Relaxed structures from a DFT study of interstitial H in amorphous In-Zn oxide (In:Zn = 2:1)

They can include metastable forms and reference structures, such as a clean host or a free molecule. Learned potentials proposed many of the starting structures, and made any amorphous part.

A periodic cell (HIn48O96Zn24, charge +1), relaxed in r2SCAN:
169
Lattice="13.0018 0 0 0 13.0018 0 0 0 13.0018" pbc="T T T"
O 3.953 4.037 0.088
O 6.8 5.262 0.094
O 6.806 12.918 0.05
In 8.836 4.774 0.231
O 4.655 7.409 0.324
Zn 2.682 2.714 0.622
Zn 12.558 3.885 0.645
O 7.747 2.872 0.935
O 2.191 6.2 0.978
In 5.687 3.419 1.146
Zn 0.281 6.7 1.218
O 4.343 1.661 1.327
O 9.904 12.15 1.334
Zn 6.047 6.49 1.364
In 2.895 8.247 1.381
H 11.081 10.931 1.521
O 11.051 3.045 1.637
O 11.964 10.47 1.56
O 0.057 0.801 1.845
In 10.826 1.008 1.808
In 7.835 12.409 1.825
O 4.713 9.52 1.939
O 12.812 5.126 2.128
Zn 4.607 11.436 2.066
O 9.332 5.062 2.225
O 5.011 5.038 2.502
O 0.914 8.166 2.451
O 2.305 3.124 2.624
O 7.074 7.543 2.608
O 3.005 12.33 2.588
In 2.898 5.21 2.676
O 8.787 1.038 2.838
O 10.319 8.316 2.818
In 8.428 3.145 3
O 6.034 12.361 3.021
Zn 0.591 2.244 3.069
In 3.335 1.314 3.216
O 3.5 7.3 3.161
In 12.217 9.158 3.159
O 6.363 2.881 3.288
In 11.198 4.498 3.264
Zn 9.039 9.513 3.416
Zn 12.909 12.583 3.386
In 8.873 6.711 3.517
In 5.319 8.287 3.57
O 8.352 11.2 3.583
O 11.31 0.527 3.981
Zn 6.104 1.145 4.046
O 0.329 10.855 4.008
O 1.455 0.736 4.379
O 12.694 3.306 4.414
In 5.863 4.648 4.405
In 1.87 7.858 4.434
In 2.419 11.6 4.417
O 9.911 3.175 4.48
O 7.881 4.98 4.453
O 3.017 9.635 4.489
In 9.377 12.812 4.537
O 2.305 5.644 4.739
O 10.543 5.928 4.77
O 4.412 1.535 4.938
O 8.596 8.31 4.974
O 12.836 8.341 5.048
In 6.563 11.372 5.024
O 5.54 6.757 5.099
O 7.352 0.375 5.313
O 5.831 9.379 5.331
In 11.371 2.132 5.649
In 0.882 4.475 5.644
O 4.476 11.784 5.678
Zn 11.483 7.157 5.928
O 10.984 10.904 5.932
In 9.26 4.557 6.046
In 0 10.304 6.075
O 9.842 0.851 6.3
O 5.083 4.373 6.301
In 7.03 7.751 6.266
Zn 9.559 9.493 6.296
In 3.954 6.152 6.4
In 3.954 9.819 6.365
O 8.187 10.924 6.356
O 1.613 11.662 6.413
In 1.447 0.798 6.525
O 2.778 7.916 6.476
Zn 4.472 0.539 6.6
O 1.716 2.91 6.597
O 12.973 5.993 6.768
O 11.048 3.798 6.983
O 8.053 6.032 7.11
O 12.436 0.916 7.206
In 7.922 1.083 7.231
O 8.057 3.219 7.432
O 10.479 8.082 7.354
In 10.864 12.374 7.432
O 0.302 9.188 7.773
O 5.976 0.428 7.904
In 6.401 4.734 7.937
In 1.228 7.337 7.867
O 3.006 1.012 7.992
O 2.649 5.46 7.988
O 7.692 8.7 8.047
O 5.292 6.841 8.152
Zn 7.963 10.88 8.23
In 2.763 3.305 8.348
O 4.636 10.137 8.301
In 12.1 4.929 8.433
O 8.989 12.571 8.413
O 4.919 3.479 8.918
In 8.817 6.955 8.919
O 11.543 11.137 8.943
Zn 12.527 1.85 9.018
In 11.612 8.909 9
Zn 5.378 11.823 9.028
O 0.474 3.56 9.178
O 10.288 5.316 9.41
In 6.122 8.783 9.442
In 9.035 3.58 9.486
O 12.735 6.779 9.527
O 2.436 8.046 9.476
In 5.762 1.724 9.599
In 3.72 6.396 9.592
O 10.697 2.107 9.694
O 7.564 5.098 9.663
Zn 3.274 9.774 9.71
O 6.908 10.864 9.844
Zn 9.5 0.599 9.91
O 7.817 1.83 9.862
In 2.619 0.599 10.108
In 0.202 11.453 10.096
O 0.48 0.568 10.185
O 10.167 8.008 10.216
O 2.324 11.353 10.212
O 4.695 0.072 10.398
O 2.777 2.752 10.411
O 12.963 9.393 10.634
O 7.447 7.658 10.668
O 4.652 8.993 10.879
O 4.864 5.534 10.995
Zn 1.1 3.98 11.061
O 2.115 5.761 11.104
In 1.131 7.634 11.133
Zn 4.382 3.638 11.17
Zn 6.725 5.924 11.249
In 11.197 6.281 11.216
O 8.869 12.901 11.536
Zn 11.058 2.663 11.622
Zn 7.472 11.524 11.625
O 9.212 3.37 11.709
O 5.73 2.227 11.781
O 12.059 4.401 11.776
In 8.94 8.587 11.928
In 7.825 1.726 12.141
O 10.365 10.155 12.108
O 2.554 0.35 12.329
O 0.281 11.599 12.292
In 2.399 11.168 12.388
Zn 10.349 12.072 12.447
O 11.319 0.937 12.547
O 9.566 6.605 12.503
In 4.758 0.411 12.632
Zn 3.56 5.888 12.559
O 12.533 7.459 12.582
In 0.413 0.725 12.68
O 1.924 9.142 12.732
In 12.31 9.636 12.655
O 7.421 9.886 12.714
O 0.966 2.8 12.772
In 5.416 9.327 12.81
O 4.404 11.297 12.995

A periodic cell (HIn48O96Zn24, charge +1), relaxed in HSE06:
169
Lattice="13.0018 0 0 0 13.0018 0 0 0 13.0018" pbc="T T T"
O 4.382 11.301 0.007
O 3.966 4.027 0.104
O 6.808 5.275 0.073
O 6.792 12.916 0.066
In 8.823 4.796 0.219
O 4.658 7.416 0.322
Zn 2.666 2.736 0.643
Zn 12.543 3.885 0.639
O 7.705 2.881 0.932
O 2.21 6.191 1.014
In 5.667 3.406 1.182
Zn 0.298 6.711 1.222
O 4.33 1.65 1.34
Zn 6.053 6.485 1.347
O 9.902 12.166 1.344
In 2.909 8.237 1.388
O 11.962 10.436 1.53
H 11.095 10.913 1.513
O 11.057 3.032 1.659
O 0.066 0.805 1.85
In 10.844 1.006 1.804
In 7.837 12.432 1.831
O 4.718 9.513 1.944
O 12.771 5.141 2.106
Zn 4.602 11.431 2.087
O 9.327 5.059 2.209
O 5.014 5.032 2.52
O 0.941 8.17 2.458
O 2.307 3.131 2.64
O 7.085 7.52 2.606
In 2.916 5.217 2.703
O 3.017 12.328 2.651
O 8.785 1.062 2.817
O 10.346 8.338 2.845
In 8.434 3.159 2.98
O 6.054 12.349 3.027
Zn 0.583 2.257 3.089
In 12.251 9.164 3.149
In 3.317 1.314 3.228
O 3.518 7.316 3.177
O 6.385 2.898 3.311
In 11.195 4.5 3.261
Zn 9.06 9.534 3.435
Zn 12.914 12.605 3.414
In 8.9 6.722 3.503
In 5.349 8.271 3.555
O 8.383 11.23 3.591
O 11.304 0.55 3.971
Zn 6.103 1.149 4.049
O 0.316 10.861 4.01
O 1.444 0.758 4.392
O 12.686 3.329 4.435
In 5.895 4.675 4.407
O 7.898 5.013 4.448
In 1.887 7.855 4.445
O 9.897 3.188 4.475
O 2.979 9.645 4.545
In 2.41 11.602 4.457
In 9.371 12.865 4.507
O 2.296 5.645 4.732
O 10.549 5.929 4.754
O 4.407 1.508 4.929
O 8.609 8.31 4.965
O 12.859 8.341 5.036
In 6.581 11.377 5.023
O 5.553 6.771 5.117
O 7.359 0.377 5.312
O 5.851 9.38 5.29
In 11.351 2.159 5.655
In 0.895 4.479 5.653
O 4.495 11.762 5.698
Zn 11.503 7.156 5.915
In 9.256 4.57 6.038
O 11.003 10.895 5.957
In 0.003 10.291 6.074
In 7.061 7.746 6.247
O 9.845 0.848 6.28
O 5.109 4.388 6.286
Zn 9.568 9.497 6.302
In 3.982 6.151 6.426
In 4.005 9.789 6.351
O 8.171 10.904 6.368
O 1.559 11.7 6.408
In 1.421 0.818 6.532
O 2.799 7.891 6.484
Zn 4.474 0.525 6.603
O 1.713 2.92 6.612
O 12.984 5.982 6.779
O 11.028 3.821 6.978
O 8.057 6.025 7.112
O 12.414 0.942 7.198
In 7.928 1.091 7.213
O 10.493 8.083 7.345
O 8.061 3.209 7.436
In 10.874 12.379 7.418
O 0.305 9.161 7.756
O 5.994 0.425 7.905
In 6.403 4.721 7.938
In 1.238 7.327 7.865
O 2.99 1.006 7.982
O 2.656 5.439 7.988
O 7.673 8.668 8.037
O 5.275 6.796 8.174
Zn 7.966 10.912 8.233
In 2.78 3.292 8.343
O 4.642 10.116 8.289
In 12.086 4.933 8.433
O 9.008 12.6 8.396
O 4.927 3.447 8.892
In 8.813 6.948 8.916
O 11.568 11.137 8.919
Zn 12.511 1.852 9.028
In 11.62 8.903 8.985
Zn 5.368 11.814 9.029
O 0.441 3.568 9.183
O 10.282 5.316 9.415
In 6.136 8.791 9.445
In 9.028 3.583 9.499
O 12.733 6.775 9.529
O 2.435 8.021 9.48
In 5.759 1.708 9.594
In 3.703 6.368 9.594
O 10.676 2.115 9.704
O 7.562 5.086 9.65
Zn 3.277 9.753 9.692
O 6.914 10.87 9.833
Zn 9.463 0.615 9.916
O 7.798 1.851 9.889
In 2.611 0.595 10.101
In 0.206 11.451 10.089
O 0.487 0.553 10.159
O 10.169 8.008 10.197
O 2.318 11.334 10.202
O 4.677 0.068 10.385
O 2.773 2.747 10.39
O 7.455 7.646 10.642
O 12.958 9.393 10.626
O 4.676 9.019 10.871
O 4.843 5.512 10.989
Zn 1.083 3.985 11.054
O 2.106 5.772 11.123
In 1.129 7.641 11.132
Zn 4.371 3.618 11.183
Zn 6.704 5.919 11.224
In 11.202 6.287 11.209
Zn 11.039 2.663 11.627
Zn 7.468 11.519 11.634
O 8.848 12.919 11.55
O 9.194 3.37 11.73
O 5.704 2.193 11.769
O 12.042 4.408 11.78
In 8.931 8.576 11.903
In 7.794 1.737 12.147
O 10.332 10.157 12.1
O 2.545 0.328 12.316
O 0.284 11.587 12.279
In 2.395 11.148 12.361
O 9.575 6.614 12.489
Zn 10.325 12.082 12.458
In 4.742 0.404 12.636
O 11.339 0.935 12.552
Zn 3.559 5.88 12.569
O 12.54 7.475 12.577
In 12.269 9.635 12.62
In 0.421 0.712 12.695
O 1.979 9.122 12.717
O 7.4 9.854 12.678
O 0.96 2.788 12.77
In 5.395 9.337 12.81

A periodic cell (HIn48O96Zn24, charge +1), relaxed in r2SCAN:
169
Lattice="13.0018 0 0 0 13.0018 0 0 0 13.0018" pbc="T T T"
O 6.802 0.007 0.024
O 3.949 4.085 0.111
O 6.805 5.322 0.124
O 4.427 11.362 0.073
In 8.839 4.797 0.285
O 4.614 7.479 0.35
Zn 2.693 2.777 0.718
Zn 12.574 3.913 0.719
O 7.771 2.899 0.964
O 2.188 6.23 1.045
In 5.693 3.463 1.145
O 9.784 12.493 1.089
Zn 0.275 6.704 1.286
O 4.365 1.697 1.372
Zn 5.986 6.513 1.399
In 2.87 8.276 1.468
O 11.001 3.126 1.65
Zn 10.009 10.486 1.585
O 12.007 10.539 1.758
In 7.746 12.612 1.829
O 0.019 0.757 1.875
In 10.774 1.123 1.888
O 4.691 9.548 2.007
O 12.837 5.137 2.222
Zn 4.577 11.458 2.16
O 9.338 5.133 2.277
O 4.957 5.062 2.528
O 0.864 8.156 2.551
O 2.985 12.373 2.631
O 2.271 3.108 2.698
O 7.011 7.553 2.653
In 2.842 5.216 2.752
O 10.139 8.62 2.919
O 8.708 11.108 2.944
Zn 12.54 12.162 2.923
O 8.702 1.086 2.983
In 8.413 3.212 3.055
O 6.053 12.331 3.13
Zn 0.615 2.032 3.239
O 3.457 7.338 3.246
In 3.389 1.346 3.286
O 6.345 2.924 3.265
In 11.202 4.516 3.325
In 12.148 9.101 3.297
In 8.831 6.776 3.544
In 5.291 8.313 3.643
O 11.223 0.323 3.901
Zn 8.719 9.592 4.032
Zn 6.171 1.219 4.095
O 0.204 10.857 4.146
In 5.826 4.647 4.427
In 2.195 11.673 4.415
O 1.586 0.79 4.521
O 9.918 3.193 4.518
O 12.659 3.219 4.457
O 7.857 4.973 4.479
In 1.834 7.897 4.518
O 2.904 9.732 4.552
In 9.297 12.638 4.559
O 2.246 5.645 4.81
O 10.544 5.981 4.785
O 4.492 1.651 4.969
O 5.458 6.734 5.101
O 8.496 8.112 5.185
O 12.805 8.335 5.181
In 6.363 11.448 5.156
O 7.3 0.371 5.379
O 5.729 9.398 5.432
O 8.368 10.91 5.591
In 11.313 2.086 5.704
In 0.791 4.463 5.678
O 4.4 11.881 5.81
Zn 11.439 7.159 6.042
In 9.253 4.588 6.072
In 12.965 10.306 6.205
O 9.828 0.769 6.297
O 5.059 4.364 6.327
O 10.934 10.713 6.294
In 3.883 6.124 6.408
In 6.846 7.651 6.405
In 3.826 9.915 6.432
O 2.752 7.95 6.54
O 1.587 11.655 6.51
Zn 4.425 0.695 6.629
In 1.404 0.805 6.631
O 1.64 2.946 6.698
Zn 9.326 9.458 6.68
O 12.969 6.01 6.848
O 11.055 3.827 6.999
In 7.91 1.096 7.248
O 8.044 5.995 7.175
O 12.38 0.895 7.268
O 8.062 3.221 7.461
O 10.464 7.993 7.533
In 10.761 12.331 7.567
O 5.929 0.564 7.923
O 0.318 9.233 7.93
O 2.988 1.072 8.045
In 6.391 4.733 7.962
In 1.228 7.364 7.96
O 7.78 8.748 7.962
O 2.644 5.527 8.077
O 5.319 6.833 8.058
O 4.701 10.226 8.331
In 2.705 3.369 8.426
O 8.823 12.533 8.411
In 12.088 4.948 8.491
In 8.873 6.994 8.928
O 4.882 3.555 8.978
Zn 5.388 11.954 8.952
Zn 12.512 1.859 9.058
In 11.607 8.973 9.104
O 11.459 11.206 9.189
O 0.444 3.585 9.268
H 7.79 11.535 9.27
In 6.35 9.08 9.442
In 9.023 3.634 9.511
O 10.296 5.363 9.483
In 5.746 1.806 9.649
In 3.803 6.5 9.597
O 12.75 6.817 9.608
O 2.489 8.122 9.564
O 10.666 2.152 9.681
O 7.547 5.121 9.705
Zn 9.446 0.649 9.819
Zn 3.373 9.84 9.778
O 7.047 11.155 9.838
O 7.796 1.895 9.915
In 2.63 0.641 10.148
O 0.509 0.587 10.192
In 0.235 11.474 10.167
O 10.193 8.078 10.336
O 2.351 11.372 10.301
O 4.705 0.122 10.425
O 2.769 2.796 10.474
O 7.495 7.725 10.622
O 12.938 9.44 10.781
O 4.852 9.176 10.873
O 4.874 5.627 11.038
Zn 1.111 4.045 11.133
O 2.127 5.818 11.148
Zn 4.374 3.72 11.195
In 1.128 7.674 11.184
Zn 6.744 5.995 11.264
In 11.219 6.334 11.292
O 8.919 12.938 11.479
Zn 11.084 2.753 11.596
O 9.232 3.43 11.735
Zn 7.544 11.6 11.747
O 5.734 2.306 11.826
O 12.081 4.465 11.849
In 8.945 8.577 11.995
In 7.861 1.784 12.138
Zn 10.506 12.259 12.33
O 2.565 0.402 12.372
O 0.276 11.675 12.375
O 11.403 1.059 12.486
In 2.419 11.24 12.473
Zn 3.538 5.936 12.6
O 9.57 6.628 12.572
O 10.337 10.139 12.6
In 4.752 0.482 12.65
In 0.449 0.809 12.731
O 12.553 7.498 12.674
O 7.433 9.913 12.699
O 0.991 2.87 12.845
O 1.887 9.232 12.857
In 5.416 9.388 12.885
In 12.451 9.697 12.859

A periodic cell (HIn48O96Zn24, charge +1), relaxed in HSE06:
169
Lattice="13.0018 0 0 0 13.0018 0 0 0 13.0018" pbc="T T T"
O 6.788 0.011 0.035
O 3.963 4.082 0.125
O 6.808 5.338 0.098
O 4.409 11.367 0.088
In 8.819 4.822 0.281
O 4.618 7.493 0.347
Zn 2.681 2.804 0.744
Zn 12.557 3.905 0.724
O 7.731 2.914 0.963
O 2.208 6.223 1.079
O 9.778 12.511 1.081
In 5.675 3.452 1.179
Zn 0.293 6.709 1.292
O 4.349 1.69 1.384
Zn 5.993 6.511 1.38
In 2.881 8.27 1.471
Zn 10.018 10.505 1.565
O 11.008 3.096 1.687
O 12.011 10.499 1.736
In 7.744 12.616 1.826
O 0.027 0.75 1.881
In 10.778 1.107 1.901
O 4.699 9.543 2.011
O 12.788 5.15 2.208
Zn 4.564 11.454 2.182
O 9.329 5.117 2.269
O 4.963 5.062 2.542
O 7.026 7.529 2.65
O 0.887 8.154 2.562
O 2.27 3.119 2.721
O 2.989 12.37 2.698
In 2.865 5.225 2.774
O 10.164 8.597 2.943
O 8.697 11.096 2.9
Zn 12.53 12.129 2.897
O 8.682 1.091 2.974
In 8.419 3.212 3.045
O 6.063 12.324 3.132
In 3.368 1.347 3.301
Zn 0.596 2.028 3.27
O 6.361 2.94 3.284
In 11.194 4.508 3.332
O 3.47 7.362 3.26
In 12.166 9.085 3.286
In 8.851 6.773 3.543
In 5.323 8.294 3.625
O 11.192 0.254 3.845
Zn 8.743 9.591 4.013
Zn 6.174 1.22 4.093
O 0.193 10.838 4.139
In 5.852 4.667 4.427
O 1.581 0.809 4.543
O 9.906 3.199 4.526
O 12.645 3.229 4.5
O 7.869 4.991 4.475
In 1.85 7.908 4.527
In 2.156 11.684 4.452
In 9.29 12.644 4.538
O 2.863 9.755 4.618
O 2.253 5.646 4.805
O 10.542 5.971 4.783
O 4.491 1.618 4.959
O 5.468 6.74 5.109
In 6.375 11.452 5.142
O 8.498 8.111 5.177
O 12.816 8.323 5.169
O 7.307 0.368 5.377
O 5.751 9.396 5.391
O 8.378 10.916 5.548
In 0.819 4.466 5.681
In 11.283 2.153 5.775
O 4.441 11.852 5.861
Zn 11.453 7.148 6.039
In 9.233 4.605 6.07
In 12.954 10.29 6.197
O 9.84 0.765 6.268
O 5.08 4.37 6.309
O 10.937 10.705 6.322
In 3.902 6.115 6.415
In 6.864 7.637 6.396
In 3.889 9.877 6.42
O 2.772 7.924 6.541
O 1.501 11.703 6.508
Zn 4.428 0.684 6.634
In 1.373 0.827 6.644
O 1.632 2.957 6.72
Zn 9.327 9.45 6.666
O 12.979 5.988 6.856
O 11.004 3.867 7.032
In 7.919 1.102 7.225
O 8.043 5.995 7.183
O 12.355 0.936 7.278
O 8.06 3.213 7.464
O 10.467 7.986 7.536
In 10.771 12.339 7.554
O 5.949 0.572 7.925
O 0.313 9.195 7.901
O 2.972 1.07 8.037
In 6.388 4.722 7.961
In 1.238 7.35 7.953
O 7.762 8.741 7.95
O 2.648 5.507 8.071
O 5.307 6.785 8.053
O 4.719 10.204 8.326
In 2.71 3.359 8.431
O 8.85 12.573 8.4
In 12.08 4.961 8.505
In 8.886 7 8.918
Zn 5.394 11.953 8.936
O 4.883 3.533 8.963
Zn 12.503 1.866 9.087
In 11.619 8.974 9.092
O 11.496 11.205 9.158
O 0.42 3.598 9.278
H 7.803 11.555 9.261
In 9.018 3.647 9.522
O 10.292 5.375 9.498
In 6.377 9.103 9.455
In 5.744 1.797 9.645
In 3.793 6.471 9.583
O 12.756 6.816 9.608
O 2.497 8.097 9.562
O 10.65 2.178 9.693
O 7.541 5.112 9.69
Zn 9.414 0.684 9.829
Zn 3.387 9.818 9.767
O 7.067 11.17 9.82
O 7.779 1.928 9.942
In 2.631 0.637 10.141
O 0.526 0.571 10.164
In 0.245 11.476 10.165
O 10.208 8.086 10.328
O 2.353 11.353 10.291
O 4.695 0.12 10.411
O 2.765 2.791 10.461
O 7.516 7.725 10.591
O 12.949 9.441 10.769
O 4.884 9.213 10.875
O 4.857 5.619 11.026
Zn 1.095 4.051 11.137
Zn 4.367 3.709 11.205
O 2.119 5.827 11.167
Zn 6.73 5.999 11.235
In 1.126 7.674 11.174
In 11.22 6.342 11.298
O 8.898 12.967 11.489
Zn 11.063 2.76 11.608
Zn 7.538 11.61 11.749
O 5.707 2.28 11.817
O 9.214 3.439 11.758
O 12.066 4.476 11.861
In 8.95 8.577 11.973
In 7.829 1.804 12.145
Zn 10.493 12.292 12.324
O 2.562 0.382 12.357
In 2.421 11.223 12.445
O 0.29 11.667 12.366
O 11.435 1.059 12.472
Zn 3.539 5.935 12.604
O 9.573 6.642 12.567
O 10.331 10.142 12.583
In 4.737 0.481 12.654
O 12.566 7.509 12.667
O 7.422 9.896 12.658
In 0.462 0.8 12.752
In 12.437 9.697 12.829
O 0.987 2.86 12.852
O 1.917 9.224 12.855
In 5.407 9.403 12.888

A periodic cell (HIn48O96Zn24, charge +1), relaxed in r2SCAN:
169
Lattice="13.0018 0 0 0 13.0018 0 0 0 13.0018" pbc="T T T"
O 6.814 12.992 0.015
O 3.955 4.072 0.098
O 6.807 5.308 0.122
O 4.433 11.344 0.061
In 8.841 4.782 0.28
O 4.613 7.462 0.356
Zn 2.699 2.765 0.705
Zn 12.571 3.903 0.72
O 7.783 2.888 0.96
O 2.189 6.216 1.047
In 5.7 3.454 1.134
O 9.8 12.481 1.099
Zn 0.278 6.693 1.286
O 4.374 1.685 1.363
Zn 5.987 6.5 1.398
In 2.873 8.264 1.468
Zn 10.017 10.469 1.599
O 10.998 3.111 1.654
O 12.016 10.542 1.771
In 7.758 12.584 1.817
O 12.999 0.751 1.892
In 10.766 1.113 1.911
O 4.69 9.534 2.005
O 12.832 5.127 2.221
Zn 4.582 11.442 2.151
O 9.339 5.121 2.275
O 4.958 5.048 2.523
O 7.013 7.541 2.648
O 0.868 8.144 2.553
O 2.992 12.36 2.629
O 2.275 3.095 2.688
In 2.845 5.204 2.752
O 10.144 8.618 2.924
O 8.702 1.069 2.986
O 8.725 11.107 2.966
Zn 12.54 12.165 2.954
In 8.412 3.202 3.052
O 6.063 12.312 3.125
Zn 0.62 2.035 3.242
O 3.458 7.326 3.248
In 3.393 1.336 3.277
O 6.346 2.911 3.257
In 11.198 4.505 3.325
In 12.157 9.095 3.297
In 8.826 6.768 3.542
In 5.295 8.298 3.642
O 11.215 0.333 3.958
Zn 8.722 9.584 4.044
Zn 6.17 1.198 4.07
O 0.216 10.851 4.151
In 5.827 4.636 4.422
In 2.217 11.668 4.426
O 1.592 0.786 4.514
O 9.907 3.176 4.527
O 12.651 3.21 4.459
O 7.858 4.963 4.473
In 1.84 7.882 4.521
O 2.9 9.72 4.572
In 9.287 12.63 4.583
O 2.239 5.628 4.808
O 10.544 5.975 4.783
O 4.5 1.625 4.962
O 5.458 6.72 5.099
O 8.487 8.102 5.187
O 12.808 8.323 5.18
In 6.359 11.436 5.155
O 7.304 0.369 5.373
O 5.731 9.388 5.43
O 8.365 10.907 5.615
In 11.297 2.07 5.704
In 0.777 4.456 5.68
O 4.391 11.869 5.792
Zn 11.44 7.153 6.042
In 9.256 4.597 6.069
In 12.984 10.286 6.199
O 5.054 4.335 6.317
O 10.944 10.7 6.297
O 9.809 0.747 6.383
In 3.878 6.098 6.405
In 6.833 7.643 6.42
In 3.836 9.899 6.446
O 2.751 7.931 6.541
O 1.58 11.662 6.516
Zn 4.423 0.675 6.63
In 1.418 0.81 6.624
O 1.637 2.949 6.705
Zn 9.318 9.435 6.689
O 12.968 6.006 6.851
O 11.058 3.822 6.993
In 7.869 1.146 7.228
O 8.048 5.991 7.176
O 12.389 0.896 7.255
O 8.062 3.238 7.45
O 10.469 7.985 7.534
In 10.839 12.319 7.555
O 5.938 0.564 7.916
O 0.315 9.229 7.935
O 2.997 1.075 8.041
In 6.38 4.737 7.958
O 5.318 6.784 8.023
In 1.232 7.354 7.966
O 7.785 8.731 7.967
O 2.654 5.53 8.098
O 4.706 10.23 8.331
In 2.712 3.376 8.431
O 8.808 12.502 8.422
In 12.084 4.946 8.492
In 8.863 6.99 8.937
H 8.203 11.863 8.935
O 4.889 3.543 8.979
Zn 5.477 11.938 8.995
Zn 12.535 1.861 9.052
In 11.607 8.957 9.108
O 11.44 11.221 9.208
O 0.443 3.588 9.272
In 9.018 3.635 9.508
O 10.293 5.356 9.485
In 6.421 9.171 9.499
In 3.836 6.552 9.597
O 12.744 6.816 9.611
O 2.477 8.131 9.561
In 5.749 1.798 9.651
O 10.678 2.146 9.654
O 7.54 5.113 9.707
Zn 9.483 0.664 9.848
Zn 3.4 9.839 9.778
O 7.055 11.154 9.842
O 7.814 1.866 9.869
In 2.635 0.632 10.143
O 0.516 0.57 10.164
In 0.242 11.462 10.17
O 10.192 8.073 10.342
O 2.357 11.36 10.308
O 4.702 0.13 10.429
O 2.768 2.79 10.474
O 7.505 7.719 10.634
O 12.93 9.438 10.783
O 4.835 9.068 10.864
O 4.873 5.624 11.029
Zn 1.117 4.047 11.136
Zn 4.379 3.719 11.18
O 2.123 5.819 11.155
In 1.13 7.673 11.186
Zn 6.739 5.998 11.266
In 11.221 6.33 11.296
O 8.932 12.928 11.475
Zn 11.091 2.744 11.591
O 9.231 3.407 11.722
Zn 7.509 11.585 11.672
O 5.758 2.304 11.819
O 12.076 4.456 11.85
In 8.947 8.572 12.01
In 7.869 1.762 12.136
Zn 10.508 12.239 12.337
O 2.563 0.396 12.377
O 0.277 11.671 12.376
O 11.409 1.048 12.47
In 2.421 11.234 12.476
In 4.762 0.469 12.643
Zn 3.537 5.927 12.595
O 9.574 6.614 12.577
O 10.347 10.126 12.616
In 0.447 0.798 12.746
O 12.555 7.493 12.677
O 7.436 9.908 12.714
O 0.989 2.858 12.848
O 1.879 9.228 12.865
In 5.421 9.366 12.868
In 12.46 9.692 12.871
